Relaxed point defects in B2BiSe4 (P4/nnc)

Each is one defect in a periodic cell, named by the atoms that it adds and removes. Nearby atoms may have rearranged, and its site needn't be the most stable one. Unless it was free, the lattice is the bulk crystal's, which may come from another functional.

One Bi vacancy (B16Bi7Se32, charge +1, atomic moments summing to 1.3 μB), relaxed in r2SCAN+rVV10:
55
Lattice="7.5148 7.5148 0 -7.5148 7.5148 0 0 0 11.0289" pbc="T T T"
B 0.017 3.666 0.04
B 3.82 7.445 0.048
B -3.832 7.593 0.047
B 0.019 11.33 0.03
Se -0.95 2.518 1.405
Se 1.173 4.768 1.368
Se 4.833 6.329 1.412
Se -2.769 6.383 1.359
Se 2.766 8.639 1.37
Se -4.863 8.668 1.432
Se -1.151 10.26 1.368
Se 1.036 12.449 1.39
Bi 0.004 7.518 1.56
B 0.035 3.71 2.745
B 3.818 7.488 2.747
B -0.019 11.336 2.736
B -3.834 7.49 2.751
Bi 3.766 3.767 3.968
Bi 3.761 11.255 3.97
Se -1.025 4.856 4.123
Se -2.679 8.535 4.141
Se 4.956 8.554 4.136
Se 1.008 10.169 4.122
Se 1.068 2.594 4.172
Se -4.946 6.449 4.159
Se 2.657 6.499 4.16
Se -1.056 12.454 4.156
B 0.038 3.747 5.51
B -3.802 7.485 5.518
B 3.798 7.565 5.514
B -0.037 11.286 5.503
Se -1.045 2.63 6.907
Se 1.038 4.905 6.91
Se -2.644 6.485 6.923
Se 4.922 6.468 6.901
Se -4.92 8.571 6.906
Se 2.645 8.55 6.928
Se -1.041 10.146 6.909
Se 1.053 12.412 6.893
Bi 3.764 3.763 7.076
Bi 3.757 11.269 7.07
B 0.007 3.768 8.297
B -3.788 7.519 8.307
B 3.78 7.502 8.305
B -0.004 11.294 8.29
Bi -0.012 0.021 8.725
Bi -0.016 7.513 9.5
Se 1.112 2.626 9.624
Se -1.094 12.418 9.641
Se -1.129 4.761 9.711
Se 2.737 6.361 9.667
Se -4.929 6.461 9.676
Se 4.905 8.58 9.676
Se -2.753 8.675 9.671
Se 1.133 10.262 9.67

One Bi vacancy (B16Bi7Se32, charge +3), relaxed in r2SCAN+rVV10:
55
Lattice="7.5148 7.5148 0 -7.5148 7.5148 0 0 0 11.0289" pbc="T T T"
B 0.017 11.388 0.043
B 0.002 3.632 0.079
B 3.791 7.359 0.08
B -3.789 7.658 0.055
Se 1.165 4.773 1.414
Se -2.796 6.417 1.396
Se 2.766 8.543 1.431
Se -1.118 10.235 1.397
Se 1.078 12.39 1.445
Se -1.012 2.584 1.479
Se 4.908 6.315 1.475
Se -4.872 8.695 1.475
Bi -0.009 7.468 1.628
Bi -3.66 11.222 2.553
B 0.037 3.715 2.81
B 3.833 7.44 2.845
B -3.798 7.529 2.833
B 0.007 11.314 2.797
Bi 3.752 11.248 4.041
Se 1.164 2.653 4.203
Se -1.014 4.867 4.182
Se 2.697 6.391 4.219
Se -4.925 6.486 4.201
Se 4.939 8.544 4.205
Se -2.667 8.626 4.176
Se 0.998 10.137 4.19
Se -1.139 12.395 4.153
B -3.811 7.561 5.547
B -0.11 11.248 5.534
B 0.085 3.78 5.558
B 3.796 7.524 5.565
Bi 3.692 3.808 6.15
Se -1.011 2.655 6.937
Se -2.668 6.524 6.945
Se -4.89 8.682 6.932
Se 0.991 12.401 6.905
Se 1.125 4.911 6.966
Se 4.882 6.381 6.955
Se 2.657 8.52 6.973
Se -1.189 10.193 6.95
Bi 3.738 11.278 7.148
B 0.066 3.747 8.33
B -3.76 7.602 8.33
B -0.091 11.321 8.308
B 3.757 7.439 8.359
Bi -0.016 0.034 8.737
Bi 0.009 7.496 9.576
Se 1.105 2.594 9.698
Se -1.091 4.749 9.719
Se 2.72 6.289 9.715
Se -4.917 6.549 9.693
Se 4.887 8.509 9.734
Se -2.692 8.713 9.705
Se 1.066 10.281 9.68
Se -1.11 12.467 9.691

One Bi vacancy (B16Bi7Se32, charge -1), loosely relaxed in r2SCAN+rVV10:
55
Lattice="7.5148 7.5148 0 -7.5148 7.5148 0 0 0 11.0289" pbc="T T T"
Se -1.083 2.597 1.367
Se 1.146 4.759 1.353
Se -2.73 6.365 1.362
Se 4.895 6.42 1.361
Se -4.903 8.58 1.357
Se 2.741 8.658 1.373
Se -1.143 10.248 1.374
Se 1.084 12.412 1.352
Bi 0.004 7.509 1.554
B 0.031 3.687 2.735
B -3.825 7.475 2.734
B 3.826 7.536 2.742
B -0.031 11.352 2.735
Bi 3.752 3.772 3.941
Bi -3.751 3.752 3.956
Se 1.062 2.574 4.138
Se -1.019 4.844 4.113
Se -4.942 6.462 4.143
Se 2.657 6.512 4.128
Se -2.669 8.551 4.1
Se 4.954 8.569 4.131
Se 1.028 10.194 4.114
Se -1.059 12.463 4.143
B 0.002 3.707 5.508
B -3.807 7.534 5.505
B 3.809 7.533 5.514
B 0.001 11.326 5.509
Se -1.057 2.573 6.878
Se 1.026 4.841 6.902
Se -2.654 6.516 6.892
Se 4.945 6.461 6.876
Se -4.955 8.569 6.887
Se 2.674 8.552 6.92
Se -1.028 10.196 6.904
Se 1.057 12.464 6.877
Bi -3.748 3.774 7.065
Bi 3.753 3.753 7.071
B -0.026 3.686 8.281
B -3.826 7.537 8.277
B 3.827 7.474 8.285
B 0.03 11.352 8.284
Bi -0.005 7.509 9.466
Se -2.74 8.659 9.645
Se 1.144 10.248 9.642
Se 1.083 2.595 9.652
Se -1.143 4.759 9.661
Se -4.892 6.42 9.657
Se 2.728 6.367 9.657
Se 4.904 8.58 9.66
Se -1.082 12.414 9.67
B 0 3.7 11.023
B -3.786 7.511 11.02
B 3.787 7.511 11.027
B 0.002 11.293 11.024
Bi -0.001 15.005 11.024

One Bi vacancy (B16Bi7Se32, charge -3), loosely relaxed in r2SCAN+rVV10:
55
Lattice="7.5148 7.5148 0 -7.5148 7.5148 0 0 0 11.0289" pbc="T T T"
B -0.039 3.733 0.031
B 3.78 7.474 0.03
B -3.781 7.56 0.029
B 0.037 11.29 0.034
Se -1.115 2.686 1.397
Se 1.143 4.803 1.367
Se -2.701 6.385 1.358
Se 4.842 6.403 1.39
Se -4.844 8.617 1.4
Se 2.714 8.648 1.372
Se -1.142 10.232 1.383
Se 1.108 12.359 1.389
Bi 0.004 7.514 1.543
B -0.035 3.766 2.723
B -3.756 7.536 2.722
B 3.76 7.471 2.722
B 0.032 11.285 2.726
Bi -3.756 11.264 3.934
Bi 3.753 11.269 3.915
Se 1.031 2.644 4.13
Se -1.06 4.92 4.137
Se -4.876 6.484 4.139
Se 2.588 6.462 4.131
Se 4.881 8.539 4.126
Se -2.581 8.558 4.12
Se 1.052 10.106 4.128
Se -1.031 12.389 4.149
B 0.004 3.788 5.502
B -3.722 7.52 5.5
B 3.724 7.52 5.497
B 0.001 11.232 5.506
Se -1.029 2.636 6.875
Se 1.049 4.915 6.885
Se -2.59 6.477 6.884
Se 4.884 6.483 6.865
Se -4.88 8.546 6.878
Se 2.594 8.554 6.895
Se -1.041 10.112 6.898
Se 1.046 12.384 6.867
Bi -3.754 11.266 7.042
Bi -3.747 3.752 7.061
B 0.001 3.772 8.279
B -3.749 7.51 8.277
B 3.751 7.504 8.276
B 0.005 11.272 8.283
Bi -0.006 7.518 9.492
Se 1.113 2.718 9.645
Se 4.8 8.617 9.648
Se -2.718 8.675 9.647
Bi 0.001 0.004 9.651
Se -1.157 4.802 9.656
Se -4.802 6.407 9.651
Se 2.706 6.359 9.653
Se 1.16 10.228 9.651
Se -1.109 12.314 9.658

One Bi vacancy (B16Bi7Se32, charge +2, atomic moments summing to 0.7 μB), relaxed in r2SCAN+rVV10:
55
Lattice="7.5148 7.5148 0 -7.5148 7.5148 0 0 0 11.0289" pbc="T T T"
B 0.041 11.393 0.043
B -0.026 3.63 0.076
B 3.786 7.341 0.083
B -3.782 7.671 0.062
Se 1.149 4.763 1.415
Se -2.786 6.421 1.389
Se 2.765 8.531 1.432
Se -1.098 10.237 1.402
Se 1.135 12.361 1.446
Se -1.064 2.61 1.485
Se 4.906 6.302 1.479
Se -4.878 8.702 1.478
Bi -0.01 7.462 1.618
Bi -3.651 11.196 2.571
B 0.019 3.715 2.82
B 3.827 7.427 2.846
B -3.795 7.539 2.819
B 0.031 11.314 2.799
Bi 3.752 11.261 4.012
Se -1.131 12.396 4.145
Se 1.155 2.647 4.197
Se -1.014 4.875 4.195
Se 2.691 6.377 4.227
Se -4.923 6.496 4.196
Se 4.926 8.534 4.206
Se -2.647 8.618 4.169
Se 1.003 10.14 4.201
B -3.797 7.551 5.545
B -0.104 11.263 5.536
B 0.076 3.768 5.555
B 3.786 7.521 5.572
Bi 3.696 3.816 6.15
Se -1.019 2.643 6.94
Se -2.647 6.538 6.948
Se -4.882 8.682 6.929
Se 0.995 12.422 6.908
Se 1.116 4.897 6.969
Se 4.876 6.378 6.956
Se 2.649 8.524 6.977
Se -1.184 10.209 6.953
Bi -3.779 3.78 7.123
B 0.054 3.736 8.34
B -3.749 7.614 8.331
B -0.088 11.337 8.311
B 3.744 7.433 8.358
Bi -0.01 0.033 8.738
Bi 0 7.496 9.546
Se 1.096 2.586 9.701
Se -1.108 4.748 9.721
Se 2.708 6.282 9.715
Se -4.912 6.564 9.693
Se 4.881 8.495 9.735
Se -2.693 8.732 9.707
Se 1.071 10.281 9.67
Se -1.097 12.478 9.708

One Bi vacancy (B16Bi7Se32, charge -2, atomic moments summing to 0.7 μB), relaxed in r2SCAN+rVV10:
55
Lattice="7.5148 7.5148 0 -7.5148 7.5148 0 0 0 11.0289" pbc="T T T"
B -0.029 3.736 0.02
B -3.769 7.549 0.02
B 3.771 7.484 0.026
B 0.027 11.277 0.022
Se -1.106 2.664 1.373
Se 1.146 4.792 1.36
Se -2.707 6.379 1.36
Se 4.846 6.403 1.374
Se -4.845 8.617 1.377
Se 2.72 8.653 1.375
Se -1.142 10.231 1.378
Se 1.107 12.362 1.364
Bi 0.004 7.511 1.537
B -0.016 3.734 2.718
B -3.78 7.523 2.722
B 3.784 7.488 2.726
B 0.017 11.31 2.721
Bi -3.758 11.269 3.919
Bi 3.755 11.271 3.922
Se 1.041 2.612 4.124
Se -1.045 4.89 4.124
Se -4.906 6.478 4.13
Se 2.616 6.479 4.135
Se 4.916 8.548 4.12
Se -2.614 8.555 4.118
Se 1.04 10.14 4.124
Se -1.039 12.425 4.133
B 0.006 3.752 5.493
B -3.76 7.518 5.496
B 3.766 7.528 5.497
B -0.005 11.276 5.497
Se -1.037 2.613 6.878
Se 1.039 4.893 6.882
Se -2.611 6.485 6.879
Se 4.915 6.482 6.875
Se -4.914 8.544 6.884
Se 2.623 8.552 6.896
Se -1.036 10.139 6.889
Se 1.04 12.423 6.874
Bi -3.748 3.763 7.028
Bi -3.759 11.267 7.026
B -0.008 3.752 8.271
B -3.768 7.515 8.268
B 3.773 7.498 8.273
B 0.009 11.292 8.273
Bi -0.007 7.514 9.471
Se 1.134 2.716 9.642
Se -1.156 4.79 9.65
Se 2.715 6.363 9.648
Se -2.724 8.67 9.637
Se 1.153 10.233 9.639
Se -4.799 6.383 9.653
Se 4.801 8.635 9.654
Se -1.133 12.31 9.658
Bi -7.511 7.51 9.992

One B vacancy (B15Bi8Se32, charge +1), loosely relaxed in r2SCAN+rVV10:
55
Lattice="7.5148 7.5148 0 -7.5148 7.5148 0 0 0 11.0289" pbc="T T T"
B 3.725 7.523 0.033
B -0.021 3.745 0.06
Se -2.66 6.201 1.044
Se -4.85 8.731 1.155
Se -1.14 2.681 1.426
Se 1.108 4.806 1.425
Se 4.781 6.399 1.411
Se 2.657 8.647 1.398
Se -1.181 10.269 1.353
Se 1.181 12.281 1.381
Bi -7.434 7.514 1.507
Bi -0.17 7.501 1.564
B -0.014 11.277 2.738
B -0.013 3.744 2.793
B 3.701 7.515 2.753
Se -4.193 6.996 3.787
Bi 3.749 3.788 3.978
Bi 3.779 11.182 3.955
Se 0.985 10.093 4.124
Se -1.029 12.442 4.127
Se 1.059 2.614 4.165
Se -1.082 4.846 4.183
Se 2.589 6.445 4.158
Se 4.812 8.602 4.17
Se -2.424 8.538 4.267
B -0.006 3.724 5.543
B -0.01 11.278 5.494
B 3.685 7.509 5.557
B -3.617 7.582 5.64
Se -1.028 2.569 6.92
Se 1.013 4.902 6.914
Se 4.877 6.495 6.903
Se 2.533 8.517 6.928
Se -4.877 8.555 6.879
Se -1.068 10.17 6.883
Se 1.063 12.412 6.857
Se -2.618 6.402 6.953
Bi 3.752 3.787 7.089
Bi 3.722 11.205 7.067
B -0.004 3.739 8.256
B -3.785 7.489 8.285
B 3.72 7.506 8.311
B 0.014 11.296 8.269
Bi -0.021 7.52 9.512
Bi 7.485 7.539 9.459
Se -4.865 6.359 9.62
Se -2.727 8.667 9.611
Se 1.135 10.218 9.633
Se -1.126 12.33 9.646
Se 1.139 2.75 9.718
Se -1.155 4.748 9.685
Se 2.7 6.354 9.69
Se 4.751 8.667 9.676
B -3.778 7.498 10.995
B 0.009 11.269 11.02

One B vacancy (B15Bi8Se32, charge +3), loosely relaxed in r2SCAN+rVV10:
55
Lattice="7.5148 7.5148 0 -7.5148 7.5148 0 0 0 11.0289" pbc="T T T"
B -0.027 11.26 0.027
Se -4.504 8.364 1.233
Se -1.101 2.721 1.381
Se 1.181 4.807 1.352
Se 4.854 6.409 1.384
Se -2.972 6.548 1.388
Bi -7.465 7.47 1.437
Se 2.695 8.611 1.405
Se -1.164 10.208 1.406
Se 1.123 12.289 1.404
Bi 0.005 7.541 1.524
B 0.039 3.76 2.747
B 3.757 7.495 2.787
B -0.049 11.305 2.789
B -3.747 7.533 2.98
Bi 3.727 3.778 3.236
Bi -3.708 3.79 3.933
Se 1.166 2.653 4.096
Se -0.995 4.908 4.131
Se 2.659 6.355 4.131
Se -1.179 12.417 4.129
Se 4.878 8.546 4.159
Se -2.633 8.72 4.206
Se 0.994 10.192 4.183
Se -4.919 6.535 4.27
B 0.11 3.78 5.509
B 3.774 7.446 5.541
B -0.117 11.295 5.486
B -3.754 7.644 5.586
Se -0.996 2.652 6.842
Se 1.167 4.872 6.9
Se 4.885 6.385 6.922
Se -2.574 6.552 6.875
Se 2.623 8.516 6.887
Se -4.919 8.687 6.922
Se -1.129 10.186 6.943
Se 0.993 12.375 6.918
Bi -3.712 3.788 7.094
Bi -3.724 11.154 7.9
B 0.035 3.78 8.241
B -3.794 7.524 8.261
B 3.761 7.482 8.266
B -0.027 11.274 8.316
Se -4.875 6.206 9.361
Bi -0.039 7.522 9.444
Bi 0.024 15.001 9.36
Se -2.726 8.78 9.484
Se 1.154 2.681 9.635
Se -1.121 4.78 9.636
Se 4.778 8.638 9.65
Se 2.687 6.36 9.655
Se 1.112 10.239 9.677
Se -1.161 12.339 9.689
B 0.026 3.744 11.011
B 3.746 7.505 11.017

One B vacancy (B15Bi8Se32, charge -1), loosely relaxed in r2SCAN+rVV10:
55
Lattice="7.5148 7.5148 0 -7.5148 7.5148 0 0 0 11.0289" pbc="T T T"
B 3.82 7.583 0.022
B -0.019 11.244 0.039
B -3.557 7.43 0.125
Se -2.491 6.078 1.132
Se 1.166 4.803 1.339
Se -1.103 2.71 1.362
Se 4.907 6.457 1.398
Se 2.767 8.689 1.391
Se -1.166 10.221 1.418
Se 1.132 12.28 1.403
Bi -0.108 7.424 1.531
Se -4.501 8.652 1.59
Bi -7.409 7.518 1.653
B -0.004 3.803 2.729
B 3.82 7.585 2.774
B -0.012 11.249 2.794
Se -3.112 8.468 3.732
Bi 3.743 3.839 3.926
Bi -3.874 3.95 3.961
Se 1.04 2.668 4.106
Se -1.042 4.945 4.116
Se 2.656 6.544 4.149
Se 4.942 8.622 4.151
Se 1.027 10.105 4.179
Se -1.056 12.378 4.18
Se -5.381 6.262 4.37
B -4.104 7.461 5.325
B -0.001 3.801 5.479
B 3.825 7.565 5.524
B -0.003 11.257 5.564
Se -2.716 6.594 6.706
Se -1.022 2.637 6.85
Se 1.072 4.915 6.856
Se 4.951 6.491 6.894
Se -5.001 8.605 6.88
Se 2.681 8.589 6.926
Se -1.053 10.095 6.903
Bi -3.735 3.81 7.047
Bi -3.752 11.274 7.038
Se 1.011 12.37 6.981
B 0.05 3.744 8.226
B -3.785 7.559 8.228
B 3.823 7.528 8.29
B -0.031 11.226 8.328
Bi 0.038 7.507 9.466
Se 1.19 2.712 9.642
Se -1.104 4.764 9.575
Bi -7.457 7.511 9.568
Se -2.676 8.636 9.647
Se -4.763 6.428 9.707
Se 2.788 6.404 9.684
Se 4.857 8.693 9.654
Se 1.134 10.207 9.697
Se -1.168 12.282 9.697
B 0.02 3.75 10.995

One B vacancy (B15Bi8Se32, charge -3), loosely relaxed in r2SCAN+rVV10:
55
Lattice="7.5148 7.5148 0 -7.5148 7.5148 0 0 0 11.0289" pbc="T T T"
B 0 3.748 0.049
B 3.759 7.528 -0.001
Se -1.17 10.265 1.332
Se 1.182 12.28 1.318
Se -1.12 2.693 1.435
Se 1.125 4.812 1.421
Se 4.807 6.385 1.366
Se 2.723 8.66 1.38
Se -2.673 6.239 1.502
Se -4.833 8.812 1.538
Bi -0.2 7.461 1.572
Bi -7.307 7.568 1.555
B -3.752 7.515 2.667
B 3.763 7.512 2.734
B 0.005 11.28 2.691
B 0.001 3.764 2.813
Bi -3.724 3.815 3.941
Bi -3.786 11.207 3.945
Se -4.907 6.487 4.133
Se 2.621 6.476 4.14
Se -2.595 8.539 4.129
Se 4.905 8.554 4.135
Se 1.057 10.142 4.07
Se -1.053 12.406 4.076
Se 1.024 2.622 4.214
Se -1.026 4.903 4.212
B 0.006 11.273 5.441
B -3.756 7.517 5.513
B 3.759 7.52 5.514
B -0.003 3.758 5.585
Se -1.02 10.136 6.812
Se 1.03 12.418 6.814
Se -2.602 6.489 6.893
Se 4.898 6.476 6.887
Se -4.917 8.538 6.898
Se 2.615 8.555 6.892
Se -1.055 2.628 6.957
Se 1.056 4.89 6.951
Bi -3.788 3.817 7.086
Bi -3.724 11.206 7.082
B 0.003 11.279 8.214
B -0.001 3.764 8.336
B 3.756 7.512 8.292
B -3.758 7.515 8.36
Se -4.839 6.239 9.524
Bi -7.311 7.458 9.473
Bi -0.206 7.568 9.453
Se -2.68 8.814 9.488
Se 4.796 8.66 9.647
Se 1.124 10.209 9.592
Se -1.121 12.327 9.604
Se 1.173 2.749 9.694
Se -1.178 4.765 9.709
Se 2.711 6.385 9.66
B 0.004 11.264 10.977

One B vacancy (B15Bi8Se32, charge +2, atomic moments summing to 0.7 μB), loosely relaxed in r2SCAN+rVV10:
55
Lattice="7.5148 7.5148 0 -7.5148 7.5148 0 0 0 11.0289" pbc="T T T"
B 3.713 7.512 0.029
B -0.027 3.731 0.06
Se -2.664 6.213 1.087
Se -4.889 8.725 1.194
Se -1.161 2.686 1.429
Se 1.101 4.795 1.426
Se 4.762 6.383 1.412
Se 2.65 8.643 1.397
Se -1.19 10.263 1.361
Se 1.165 12.286 1.387
Bi -7.503 7.503 1.508
Bi -0.127 7.51 1.578
B -0.022 11.279 2.745
B -0.026 3.741 2.796
B 3.691 7.511 2.755
Se -3.987 7.189 3.529
Bi 3.755 3.844 3.972
Bi 3.742 11.149 3.989
Se 0.97 10.092 4.134
Se -1.021 12.462 4.134
Se 1.065 2.624 4.167
Se -1.097 4.824 4.197
Se 2.571 6.455 4.166
Se 4.819 8.586 4.171
Se -2.298 8.624 4.311
B -0.011 11.29 5.504
B 0 3.708 5.56
B 3.685 7.507 5.564
B -3.508 7.661 5.623
Se -4.859 8.531 6.814
Se -1.015 2.546 6.937
Se 1.003 4.901 6.928
Se -2.618 6.392 6.907
Se 4.871 6.484 6.909
Se 2.529 8.517 6.934
Se -1.077 10.182 6.889
Se 1.08 12.405 6.87
Bi 3.741 3.796 7.084
Bi 3.713 11.176 7.09
B -0.008 3.736 8.27
B -3.806 7.441 8.257
B 3.715 7.498 8.315
B 0.018 11.295 8.279
Bi -0.044 7.498 9.508
Bi 7.478 7.528 9.453
Se -4.871 6.336 9.624
Se -2.768 8.627 9.601
Se 1.132 10.216 9.642
Se -1.137 12.319 9.649
Se 1.143 2.719 9.739
Se -1.166 4.736 9.682
Se 2.683 6.35 9.688
Se 4.747 8.657 9.68
B -3.817 7.489 11.007
B 0 11.264 11.025

One B vacancy (B15Bi8Se32, charge -2, atomic moments summing to 0.7 μB), loosely relaxed in r2SCAN+rVV10:
55
Lattice="7.5148 7.5148 0 -7.5148 7.5148 0 0 0 11.0289" pbc="T T T"
B 0.002 3.749 0.027
B 3.759 7.539 -0.001
Se 1.184 12.276 1.34
Se -1.113 2.691 1.413
Se 1.12 4.822 1.399
Se 4.819 6.402 1.365
Se 2.717 8.662 1.385
Se -1.174 10.266 1.353
Se -2.696 6.239 1.507
Bi -7.319 7.554 1.544
Se -4.781 8.78 1.505
Bi -0.184 7.472 1.554
B -3.746 7.505 2.698
B 3.764 7.515 2.74
B 0.002 11.28 2.714
B 0.003 3.767 2.79
Bi -3.731 3.8 3.948
Bi -3.781 11.227 3.933
Se -4.912 6.489 4.141
Se 2.622 6.475 4.138
Se -2.595 8.545 4.135
Se 4.906 8.558 4.135
Se 1.05 10.137 4.092
Se -1.052 12.412 4.096
Se 1.033 2.624 4.184
Se -1.025 4.894 4.194
B -3.757 7.522 5.513
B 3.759 7.523 5.514
B 0 11.271 5.459
B 0.003 3.756 5.567
Se -1.03 10.139 6.842
Se 1.03 12.409 6.832
Se -1.046 2.622 6.935
Se 1.055 4.897 6.931
Se -2.601 6.488 6.885
Se 4.897 6.475 6.888
Se -4.917 8.546 6.892
Se 2.612 8.557 6.893
Bi -3.779 3.799 7.078
Bi -3.731 11.228 7.094
B 0.001 11.282 8.237
B 0.002 3.765 8.313
B -3.766 7.504 8.329
B 3.754 7.514 8.287
Se -4.814 6.236 9.519
Bi -7.328 7.472 9.47
Bi -0.192 7.555 9.483
Se -2.731 8.779 9.521
Se 4.801 8.661 9.641
Se 1.117 10.206 9.613
Se -1.117 12.337 9.628
Se 1.178 2.75 9.673
Se -1.179 4.762 9.688
Se 2.699 6.401 9.663
B 0.002 11.264 10.999

One Se vacancy (B16Bi8Se31, charge +2), loosely relaxed in r2SCAN+rVV10:
55
Lattice="7.5148 7.5148 0 -7.5148 7.5148 0 0 0 11.0289" pbc="T T T"
B -0.023 3.76 0.003
Se -1.196 2.759 1.391
Se 1.141 4.79 1.37
Se -2.741 6.368 1.39
Se 4.866 6.432 1.369
Se 2.737 8.684 1.381
Se -1.169 10.233 1.38
Se 1.091 12.336 1.354
Bi 0.077 7.563 1.549
Bi 7.404 7.525 1.558
B -0.022 11.286 2.749
B -0.017 3.778 2.762
B 3.773 7.546 2.763
B -3.481 7.261 3.023
Bi 3.712 3.848 3.955
Bi 3.757 11.19 3.984
Se 1.046 2.625 4.119
Se -4.917 6.523 4.109
Se 2.626 6.486 4.128
Se 4.909 8.579 4.143
Se 1.02 10.129 4.122
Se -1.048 12.429 4.142
Se -1.053 4.899 4.158
Se -2.552 8.538 4.151
B 0.002 3.752 5.517
B 3.766 7.528 5.53
B -3.802 7.582 5.54
B -0.007 11.271 5.509
Se -1.035 2.614 6.896
Se 1.043 4.898 6.895
Se -2.652 6.517 6.883
Se 4.92 6.489 6.883
Se -4.959 8.592 6.907
Se 2.603 8.55 6.893
Se -1.045 10.125 6.882
Se 1.039 12.417 6.876
Bi 3.76 3.787 7.064
Bi 3.75 11.27 7.057
B -3.827 7.524 8.248
B 0.006 3.754 8.276
B 3.763 7.515 8.252
B -0.013 11.282 8.256
Bi 0.091 7.516 9.45
Bi 7.394 7.554 9.467
Se -1.14 4.809 9.646
Se -4.807 6.289 9.63
Se 4.804 8.693 9.626
Se 1.14 10.252 9.64
Se -1.191 12.29 9.634
Se 1.126 2.7 9.675
Se 2.739 6.387 9.67
Se -2.761 8.624 9.699
B -3.508 7.186 10.766
B 3.773 7.569 11.013
B -0.036 11.267 11.017

One Se vacancy (B16Bi8Se31, charge -2), loosely relaxed in r2SCAN+rVV10:
55
Lattice="7.5148 7.5148 0 -7.5148 7.5148 0 0 0 11.0289" pbc="T T T"
B 3.694 7.435 0.027
B 0.016 11.285 0.014
B -3.675 7.385 0.465
Se -2.426 5.992 1.346
Se -1.121 2.712 1.351
Se 1.166 4.785 1.366
Se 4.603 6.244 1.389
Se 2.699 8.664 1.373
Se -1.131 10.245 1.392
Se 1.17 12.295 1.386
Bi 0.048 7.499 1.569
Bi -7.19 7.809 1.605
B -3.677 7.393 2.263
B -0.006 3.765 2.739
B 3.695 7.449 2.735
B 0.009 11.3 2.758
Se -2.684 8.559 3.847
Bi 3.734 3.773 3.899
Se -4.861 6.513 3.886
Bi 3.742 11.258 3.913
Se 1.038 2.619 4.113
Se -1.055 4.887 4.142
Se 4.869 8.524 4.109
Se -1.048 12.437 4.139
Se 2.532 6.492 4.175
Se 1.017 10.141 4.154
B -3.757 7.538 5.363
B -0.005 3.763 5.506
B 3.713 7.544 5.508
B -0.023 11.293 5.52
Se -1.031 2.632 6.893
Se 1.036 4.934 6.851
Se -2.625 6.529 6.866
Se 4.853 6.488 6.88
Se -4.88 8.521 6.886
Se 2.599 8.598 6.905
Se -1.057 10.15 6.898
Se 1.031 12.441 6.889
Bi -3.75 3.793 7.041
Bi 3.734 3.755 7.031
B 0.016 3.801 8.257
B 3.723 7.524 8.283
B -0.012 11.305 8.284
B -3.764 7.504 8.404
Bi -0.069 7.576 9.529
Se 1.166 2.774 9.625
Se -1.145 4.819 9.62
Se 2.634 6.378 9.618
Se 1.153 10.257 9.642
Bi -7.462 7.549 9.689
Se 4.762 8.604 9.683
Se -1.145 12.321 9.68
Se -4.772 6.391 9.875
Se -2.794 8.635 9.912
B 0.008 3.777 11

One Se vacancy (B16Bi8Se31, charge -4), relaxed in r2SCAN+rVV10:
55
Lattice="7.5148 7.5148 0 -7.5148 7.5148 0 0 0 11.0289" pbc="T T T"
B -0.141 3.746 0.034
B 3.746 7.434 0.029
B 0.028 11.292 0.042
Se -1.286 2.754 1.391
Se 1.046 4.796 1.388
Se 4.79 6.344 1.395
Se -2.789 6.452 1.353
Se 2.684 8.611 1.367
Se -1.158 10.234 1.382
Se 1.095 12.354 1.408
Bi -5.21 8.823 1.473
Bi -0.059 7.49 1.559
B -0.163 3.773 2.737
B 3.716 7.431 2.732
B 0.009 11.275 2.746
B -3.796 7.48 2.825
Bi -3.863 11.048 3.604
Bi 3.708 11.214 3.962
Se 0.896 2.641 4.14
Se 2.55 6.43 4.122
Se 4.865 8.472 4.129
Se 1.013 10.062 4.136
Se -1.139 4.949 4.153
Se -4.897 6.384 4.196
Se -2.581 8.486 4.19
Se -1.097 12.32 4.15
B -0.074 3.812 5.518
B -3.756 7.456 5.54
B 3.692 7.461 5.488
B -0.046 11.197 5.506
Se -1.077 2.636 6.891
Se 1.014 4.908 6.89
Se -2.602 6.428 6.909
Se 4.841 6.431 6.866
Se -4.926 8.497 6.888
Se 2.567 8.514 6.899
Se -1.077 10.092 6.916
Bi -3.802 11.211 6.934
Se 0.997 12.371 6.872
Bi 3.704 11.226 7.081
B -0.051 3.786 8.281
B -3.761 7.489 8.272
B 3.726 7.457 8.276
B -0.025 11.258 8.292
Bi -0.018 7.508 9.482
Se -1.222 4.822 9.647
Se -4.809 6.392 9.649
Se -2.702 8.681 9.599
Bi -0.003 15.01 9.643
Se 1.036 2.731 9.667
Se 2.692 6.31 9.657
Se 4.785 8.57 9.651
Se 1.143 10.22 9.659
Se -1.119 12.315 9.67
B -3.79 7.629 11.005

One Se vacancy (B16Bi8Se31, charge +1, atomic moments summing to 0.6 μB), loosely relaxed in r2SCAN+rVV10:
55
Lattice="7.5148 7.5148 0 -7.5148 7.5148 0 0 0 11.0289" pbc="T T T"
B 0.001 3.762 0.002
B 3.775 7.516 0.028
B -0.013 11.278 0.002
Se -1.121 2.703 1.383
Se 1.156 4.797 1.375
Se -2.82 6.393 1.383
Se 4.844 6.41 1.388
Se 2.722 8.672 1.387
Se -1.148 10.228 1.38
Se 1.147 12.306 1.371
Bi -7.287 7.611 1.547
Bi 0.056 7.546 1.562
B -0.008 3.78 2.758
B 3.785 7.521 2.754
B -0.007 11.283 2.753
B -3.657 7.305 2.949
Bi 3.729 3.884 3.941
Bi 3.755 11.171 3.971
Se 1.046 2.641 4.131
Se -1.064 4.905 4.141
Se 2.614 6.507 4.139
Se -2.676 8.561 4.097
Se 4.924 8.566 4.142
Se 1.016 10.11 4.13
Se -1.035 12.428 4.139
Se -4.955 6.458 4.159
B -0.01 3.774 5.513
B 3.768 7.538 5.526
B -3.837 7.575 5.529
B -0.019 11.258 5.508
Se -1.038 2.629 6.894
Se 1.037 4.92 6.886
Se -2.646 6.546 6.87
Se 4.911 6.49 6.891
Se -4.987 8.591 6.895
Se 2.616 8.567 6.903
Se -1.06 10.121 6.887
Se 1.03 12.399 6.875
Bi -3.764 3.769 7.067
Bi 3.752 3.777 7.051
B -3.843 7.535 8.23
B 0.008 3.771 8.272
B 3.761 7.52 8.268
B -0.02 11.274 8.265
Bi 0.074 7.526 9.482
Bi 7.449 7.546 9.521
Se -4.799 6.25 9.575
Se 1.146 10.251 9.644
Se 1.14 2.717 9.655
Se -1.134 4.81 9.655
Se 2.718 6.387 9.666
Se -2.785 8.623 9.692
Se 4.805 8.665 9.657
Se -1.171 12.298 9.652
B -3.553 7.183 10.749
